Relaxed structures: C2/m CuAl(11-2) on F-43m ScPdSb(110)

1 cell of CuAl(11-2) on 2 of ScPdSb(110), with [1-10] along [001]; the film is strained by +4.8% and +0.4% in the plane and −1.7% along its normal. The learned potential PET-MAD placed the film on the substrate, for up to three pairs of terminations. DFT then relaxed up to 6 Å on each side of the interface, with the rest of the substrate held and the rest of the film rigid, and the same atoms of each slab alone.

The interface (25 Al, 25 Cu, 20 Pd, 20 Sb and 20 Sc atoms), relaxed in r2SCAN+rVV10:
110
Lattice="0 6.3279 0 -8.949 0 0 0 0 46.08" pbc="T T F"
Sb -6.704 6.231 6.501
Sb -2.229 6.231 6.501
Pd -8.944 1.503 6.766
Pd -4.469 1.503 6.766
Sc -6.707 3.106 6.786
Sc -2.232 3.106 6.786
Sb -8.948 3.171 8.887
Sb -4.473 3.171 8.887
Pd -6.712 4.744 8.922
Pd -2.237 4.744 8.922
Sc -8.946 6.318 8.86
Sc -4.471 6.318 8.86
Sb -6.712 0 11.128
Sb -2.237 0 11.128
Pd -4.475 1.582 11.128
Pd 0 1.582 11.128
Sc -6.712 3.164 11.128
Sc -2.237 3.164 11.128
Sc -4.475 0 13.365
Sc 0 0 13.365
Sb -4.475 3.164 13.365
Sb 0 3.164 13.365
Pd -6.712 4.746 13.365
Pd -2.237 4.746 13.365
Sb -6.712 0 15.602
Sb -2.237 0 15.602
Pd -4.475 1.582 15.602
Pd 0 1.582 15.602
Sc -6.712 3.164 15.602
Sc -2.237 3.164 15.602
Sc -4.475 0 17.84
Sc 0 0 17.84
Sb -4.475 3.164 17.84
Sb 0 3.164 17.84
Pd -6.712 4.746 17.84
Pd -2.237 4.746 17.84
Sb -6.712 0 20.077
Sb -2.237 0 20.077
Pd -4.475 1.582 20.077
Pd 0 1.582 20.077
Sc -6.712 3.164 20.077
Sc -2.237 3.164 20.077
Sb -4.464 3.156 22.288
Sb -0.006 3.16 22.296
Pd -6.711 4.743 22.305
Pd -2.235 4.75 22.323
Sc -4.472 6.3 22.301
Sc -0.003 6.311 22.313
Pd -4.473 1.523 24.454
Pd -0.005 1.544 24.498
Sc -6.724 3.144 24.488
Sc -2.201 3.182 24.544
Sb -6.709 6.317 24.563
Sb -2.239 6.312 24.626
Sb -4.44 3.383 26.4
Sb -8.892 3.144 26.683
Pd -6.705 4.729 26.843
Sc -8.887 6.311 26.797
Sc -4.538 0.175 26.904
Pd -2.218 4.969 27.138
Cu -3.67 2.799 28.696
Al -2.253 0.862 28.786
Al -6.18 3.111 28.829
Cu -8.541 1.672 28.906
Al -1.32 3.483 29.076
Al -6.988 5.92 29.138
Cu -4.788 0.781 29.492
Al -3.566 4.972 29.733
Cu -0.581 5.81 29.782
Cu -8.135 3.765 30.382
Cu -6.813 1.687 30.852
Al -4.139 2.498 31.089
Al -0.448 1.692 31.255
Cu -2.656 0.322 31.382
Al -5.344 6.223 31.631
Cu -7.871 5.799 31.744
Al -1.21 4.482 31.828
Al -6.426 3.663 32.275
Cu -3.781 4.523 32.353
Cu -2.29 2.431 32.834
Cu -0.875 0.361 33.348
Al -7.236 1.165 33.438
Al -3.465 0.405 33.814
Cu -5.674 5.357 33.929
Al -8.324 4.932 34.081
Cu -2.027 4.507 34.233
Al -4.234 3.129 34.347
Al -0.538 2.389 34.72
Cu -6.839 3.175 34.764
Cu -5.389 1.1 35.292
Cu -3.933 5.349 35.828
Al -1.256 6.169 35.892
Al -6.524 5.394 36.297
Cu -8.76 4.037 36.389
Al -2.381 3.696 36.623
Cu -5.062 3.168 36.67
Al -7.285 1.794 36.799
Al -3.514 1.113 37.055
Cu -0.917 1.846 37.176
Cu -8.535 6.059 37.843
Cu -6.997 4.033 38.312
Al -4.436 4.82 38.347
Cu -2.96 2.759 38.838
Al -0.522 3.824 38.888
Cu -8.019 1.861 39.122
Al -5.457 2.397 39.139
Al -6.473 6.29 39.202
Al -1.384 0.805 39.392
Cu -3.953 0.568 39.477
Cu -2.422 5.007 39.665

The strained slab of C2/m CuAl(11-2) alone (25 Al and 25 Cu atoms), relaxed in r2SCAN+rVV10:
50
Lattice="0 6.3279 0 -8.949 0 0 0 0 24" pbc="T T F"
Cu -3.657 2.881 6.488
Al -2.231 0.98 6.692
Al -1.302 3.521 6.798
Cu -8.57 1.554 6.86
Al -6.058 3.159 6.861
Cu -4.833 0.823 7.11
Al -7.03 5.829 7.151
Al -3.546 5.026 7.493
Cu -0.652 5.767 7.641
Cu -8.144 3.736 8.086
Cu -6.811 1.628 8.722
Al -4.07 2.402 8.89
Al -0.429 1.68 9.143
Cu -2.618 0.297 9.243
Al -5.268 6.207 9.389
Cu -7.883 5.771 9.598
Al -1.176 4.43 9.669
Al -6.401 3.655 10.038
Cu -3.76 4.47 10.122
Cu -2.283 2.402 10.694
Cu -0.864 0.324 11.193
Al -7.181 1.136 11.255
Al -3.445 0.372 11.631
Cu -5.654 5.324 11.746
Al -8.304 4.899 11.898
Cu -2.006 4.474 12.051
Al -4.214 3.096 12.164
Al -0.518 2.356 12.537
Cu -6.819 3.143 12.582
Cu -5.369 1.067 13.11
Cu -3.913 5.317 13.646
Al -1.235 6.136 13.709
Al -6.504 5.361 14.115
Cu -8.74 4.004 14.207
Al -2.361 3.663 14.44
Cu -5.042 3.136 14.487
Al -7.265 1.762 14.616
Al -3.494 1.08 14.872
Cu -0.896 1.814 14.994
Cu -8.515 6.027 15.661
Cu -6.976 4.001 16.129
Al -4.416 4.787 16.165
Cu -2.939 2.726 16.655
Al -0.502 3.791 16.705
Cu -7.999 1.828 16.939
Al -5.437 2.365 16.956
Al -6.453 6.258 17.019
Al -1.364 0.772 17.209
Cu -3.932 0.535 17.294
Cu -2.401 4.974 17.482

The interface (25 Al, 25 Cu, 20 Pd, 20 Sb and 20 Sc atoms), relaxed in r2SCAN+rVV10:
110
Lattice="0 6.3279 0 -8.949 0 0 0 0 46.08" pbc="T T F"
Sb -6.704 6.231 6.529
Sb -2.229 6.231 6.529
Pd -8.944 1.503 6.795
Pd -4.469 1.503 6.795
Sc -6.707 3.106 6.814
Sc -2.232 3.106 6.814
Sb -8.948 3.171 8.915
Sb -4.473 3.171 8.915
Sc -8.946 6.318 8.888
Sc -4.471 6.318 8.888
Pd -6.712 4.744 8.951
Pd -2.237 4.744 8.951
Sb -6.712 0 11.156
Sb -2.237 0 11.156
Pd -4.475 1.582 11.156
Pd 0 1.582 11.156
Sc -6.712 3.164 11.156
Sc -2.237 3.164 11.156
Sc -4.475 0 13.393
Sc 0 0 13.393
Sb -4.475 3.164 13.393
Sb 0 3.164 13.393
Pd -6.712 4.746 13.393
Pd -2.237 4.746 13.393
Sb -6.712 0 15.631
Sb -2.237 0 15.631
Pd -4.475 1.582 15.631
Pd 0 1.582 15.631
Sc -6.712 3.164 15.631
Sc -2.237 3.164 15.631
Sc -4.475 0 17.868
Sc 0 0 17.868
Sb -4.475 3.164 17.868
Sb 0 3.164 17.868
Pd -6.712 4.746 17.868
Pd -2.237 4.746 17.868
Sb -6.712 0 20.105
Sb -2.237 0 20.105
Pd -4.475 1.582 20.105
Pd 0 1.582 20.105
Sc -6.712 3.164 20.105
Sc -2.237 3.164 20.105
Sb -8.94 3.161 22.336
Sb -4.471 3.174 22.31
Pd -6.712 4.747 22.339
Pd -2.225 4.755 22.331
Sc -4.473 6.311 22.33
Sc -8.938 6.324 22.356
Pd -4.458 1.541 24.475
Sc -2.224 3.147 24.504
Sb -6.702 0.002 24.598
Sb -2.218 0.012 24.591
Pd -8.94 1.549 24.559
Sc -6.698 3.146 24.552
Sb -4.404 3.243 26.614
Sb -0.054 3.236 26.688
Pd -6.683 4.813 26.795
Pd -2.19 4.843 26.781
Sc -4.431 0.244 26.965
Sc -8.94 0.091 27.101
Cu -6.768 2.302 27.552
Cu -6.579 0.276 28.744
Cu -5.013 4.696 28.966
Al -2.454 5.518 29.123
Cu -1.003 3.495 29.183
Al -7.527 4.412 29.154
Al -3.479 2.836 29.266
Al -8.38 1.546 29.681
Cu -5.926 2.47 29.835
Al -4.548 0.4 30.219
Cu -1.912 1.314 30.21
Cu -0.349 5.598 30.57
Cu -8.06 3.436 31.316
Al -5.361 4.213 31.419
Al -1.665 3.503 31.612
Cu -3.9 2.115 31.842
Al -6.559 1.601 31.984
Cu -0.198 1.237 32.148
Al -2.427 6.208 32.161
Al -7.678 5.434 32.632
Cu -4.993 6.24 32.707
Cu -3.513 4.188 33.201
Cu -2.104 2.119 33.776
Al -8.401 2.904 33.82
Al -4.709 2.163 34.19
Cu -6.918 0.787 34.305
Al -0.62 0.362 34.457
Cu -3.271 6.265 34.61
Al -5.479 4.887 34.723
Al -1.744 4.13 35.074
Cu -8.063 4.931 35.133
Cu -6.631 2.859 35.618
Cu -5.132 0.774 36.226
Al -2.517 1.612 36.268
Al -7.722 0.817 36.682
Cu -1.016 5.791 36.716
Al -3.652 5.302 36.896
Cu -6.295 4.946 37.077
Al -8.464 3.559 37.203
Cu -2.046 3.634 37.641
Al -5.462 2.653 37.804
Cu -0.816 1.498 38.204
Cu -8.289 5.808 38.69
Al -5.431 0.167 38.842
Al -3.161 1.885 39.022
Cu -4.164 4.302 39.085
Al -1.921 5.706 39.139
Al -7.612 1.748 39.423
Cu -0.284 3.685 39.515
Al -6.696 4.214 39.631

The strained slab of C2/m CuAl(11-2) alone (25 Al and 25 Cu atoms), relaxed in r2SCAN+rVV10:
50
Lattice="0 6.3279 0 -8.949 0 0 0 0 25.6" pbc="T T F"
Cu -7.685 2.65 6.974
Cu -6.407 0.474 7.571
Cu -4.997 4.758 7.948
Al -7.578 4.774 8.066
Al -2.415 5.332 8.194
Al -3.442 2.895 8.275
Cu -0.827 3.373 8.256
Cu -5.921 2.581 8.639
Al -8.447 1.201 8.655
Al -4.491 0.471 9.094
Cu -1.954 1.235 9.171
Cu -0.451 5.47 9.716
Cu -7.979 3.42 10.23
Al -5.374 4.22 10.363
Al -1.621 3.432 10.627
Cu -3.846 2.119 10.802
Al -6.501 1.623 10.865
Cu -0.162 1.224 11.098
Al -2.412 6.192 11.187
Al -7.622 5.411 11.591
Cu -4.985 6.247 11.642
Cu -3.52 4.175 12.196
Cu -2.072 2.111 12.729
Al -8.369 2.897 12.773
Al -4.677 2.155 13.143
Cu -6.886 0.779 13.258
Al -0.588 0.354 13.41
Cu -3.239 6.257 13.563
Al -5.447 4.879 13.676
Al -1.713 4.122 14.027
Cu -8.031 4.923 14.086
Cu -6.6 2.851 14.571
Cu -5.1 0.766 15.179
Al -2.485 1.604 15.221
Al -7.69 0.809 15.636
Cu -0.984 5.783 15.669
Al -3.62 5.294 15.849
Cu -6.263 4.938 16.03
Al -8.432 3.551 16.156
Cu -2.014 3.626 16.594
Al -5.43 2.645 16.757
Cu -0.784 1.49 17.157
Cu -8.257 5.8 17.643
Al -5.399 0.159 17.795
Al -3.129 1.878 17.975
Cu -4.132 4.295 18.038
Al -1.889 5.699 18.093
Al -7.58 1.741 18.376
Cu -0.252 3.677 18.468
Al -6.664 4.206 18.584

The interface (25 Al, 25 Cu, 20 Pd, 20 Sb and 20 Sc atoms), relaxed in r2SCAN+rVV10:
110
Lattice="0 6.3279 0 -8.949 0 0 0 0 48" pbc="T T F"
Sb -6.704 6.231 7.433
Sb -2.229 6.231 7.433
Pd -8.944 1.503 7.698
Pd -4.469 1.503 7.698
Sc -6.707 3.106 7.718
Sc -2.232 3.106 7.718
Sb -8.948 3.171 9.819
Sb -4.473 3.171 9.819
Sc -8.946 6.318 9.792
Sc -4.471 6.318 9.792
Pd -6.712 4.744 9.854
Pd -2.237 4.744 9.854
Sb -6.712 0 12.06
Sb -2.237 0 12.06
Pd -4.475 1.582 12.06
Pd 0 1.582 12.06
Sc -6.712 3.164 12.06
Sc -2.237 3.164 12.06
Sc -4.475 0 14.297
Sc 0 0 14.297
Sb -4.475 3.164 14.297
Sb 0 3.164 14.297
Pd -6.712 4.746 14.297
Pd -2.237 4.746 14.297
Sb -6.712 0 16.535
Sb -2.237 0 16.535
Pd -4.475 1.582 16.535
Pd 0 1.582 16.535
Sc -6.712 3.164 16.535
Sc -2.237 3.164 16.535
Sc -4.475 0 18.772
Sc 0 0 18.772
Sb -4.475 3.164 18.772
Sb 0 3.164 18.772
Pd -6.712 4.746 18.772
Pd -2.237 4.746 18.772
Sb -6.712 0 21.009
Sb -2.237 0 21.009
Pd -4.475 1.582 21.009
Pd 0 1.582 21.009
Sc -6.712 3.164 21.009
Sc -2.237 3.164 21.009
Sb -4.468 3.159 23.22
Sb -0.001 3.154 23.243
Pd -6.713 4.745 23.238
Pd -2.231 4.742 23.245
Sc -4.472 6.299 23.226
Sc 0 6.312 23.249
Pd -4.47 1.518 25.383
Sc -6.698 3.14 25.422
Pd 0 1.529 25.453
Sc -2.237 3.162 25.464
Sb -6.708 6.322 25.501
Sb -2.237 6.317 25.512
Sb -4.431 3.234 27.474
Sb -0.019 3.157 27.585
Pd -6.719 4.763 27.665
Sc -4.483 0.142 27.838
Pd -2.248 4.876 27.811
Sc -8.911 6.315 27.855
Cu -7.66 3.539 29.838
Cu -0.34 1.724 29.915
Al -5.149 2.77 29.985
Al -1.345 3.914 29.963
Cu -3.689 4.753 30.119
Al -6.21 5.42 30.071
Al -2.196 0.325 30.196
Cu -8.643 5.771 30.629
Cu -4.617 0.617 31.002
Al -7.169 1.492 31.067
Cu -3.019 2.624 31.413
Al -8.173 3.973 32.234
Cu -1.809 4.801 32.181
Al -4.373 4.684 32.466
Cu -6.616 6.04 32.618
Al -0.357 0.34 32.75
Cu -2.913 0.627 32.929
Al -5.087 1.983 33.043
Cu -7.689 1.94 33.55
Al -1.477 2.783 33.481
Cu -6.236 4.002 34.031
Al -2.154 5.296 34.646
Cu -4.807 6.082 34.602
Al -7.411 6.038 35.016
Cu -0.671 1.086 35.131
Al -3.322 1.511 35.282
Cu -5.973 1.936 35.435
Al -8.181 3.314 35.549
Al -4.485 4.054 35.922
Cu -1.822 3.264 35.957
Cu -0.397 5.339 36.486
Cu -7.877 1.1 37.027
Al -5.204 0.286 37.125
Al -1.506 1.045 37.503
Cu -3.737 2.402 37.559
Al -6.345 2.807 37.762
Cu -0.058 3.234 37.903
Al -2.262 4.627 38.01
Al -7.523 5.32 38.21
Cu -4.836 4.581 38.419
Cu -3.488 0.369 39.067
Cu -2.03 2.402 39.508
Al -8.074 1.639 39.612
Al -4.585 2.462 39.984
Cu -6.789 3.774 40.03
Al -5.604 6.135 40.218
Al -1.383 0.144 40.346
Cu -3.071 4.526 40.298
Al -0.431 3.957 40.372
Cu -7.974 5.85 40.648

The strained slab of C2/m CuAl(11-2) alone (25 Al and 25 Cu atoms), relaxed in r2SCAN+rVV10:
50
Lattice="0 6.3279 0 -8.949 0 0 0 0 24" pbc="T T F"
Al -1.285 4.039 6.554
Cu -7.702 3.58 6.652
Al -5.115 2.943 6.828
Al -6.129 5.391 6.823
Cu -3.616 4.847 6.923
Al -2.094 0.395 7.23
Cu -8.607 5.842 7.22
Cu -4.589 0.685 7.74
Al -7.079 1.444 7.668
Cu -0.456 2.116 7.819
Cu -2.983 2.672 8.125
Al -8.118 4.076 9.034
Cu -1.788 4.75 8.961
Al -4.321 4.72 9.271
Cu -6.539 6.09 9.415
Al -0.275 0.217 9.523
Cu -2.916 0.632 9.714
Al -5.082 1.999 9.786
Cu -7.695 1.952 10.236
Al -1.421 2.735 10.225
Cu -6.223 3.999 10.799
Al -2.131 5.282 11.398
Cu -4.783 6.068 11.354
Al -7.388 6.024 11.768
Cu -0.648 1.072 11.883
Al -3.298 1.497 12.035
Cu -5.95 1.922 12.188
Al -8.157 3.3 12.301
Cu -1.798 3.25 12.709
Al -4.461 4.04 12.674
Cu -0.373 5.325 13.239
Cu -7.853 1.085 13.779
Al -5.181 0.272 13.877
Al -1.482 1.031 14.256
Cu -3.713 2.388 14.311
Al -6.321 2.793 14.514
Cu -0.034 3.22 14.655
Al -2.238 4.613 14.762
Al -7.499 5.306 14.962
Cu -4.812 4.567 15.171
Cu -3.465 0.355 15.819
Cu -2.007 2.388 16.261
Al -8.05 1.625 16.365
Al -4.561 2.448 16.736
Cu -6.765 3.76 16.782
Cu -3.047 4.511 17.05
Al -5.58 6.12 16.971
Al -1.36 0.13 17.098
Al -0.407 3.943 17.124
Cu -7.95 5.835 17.401
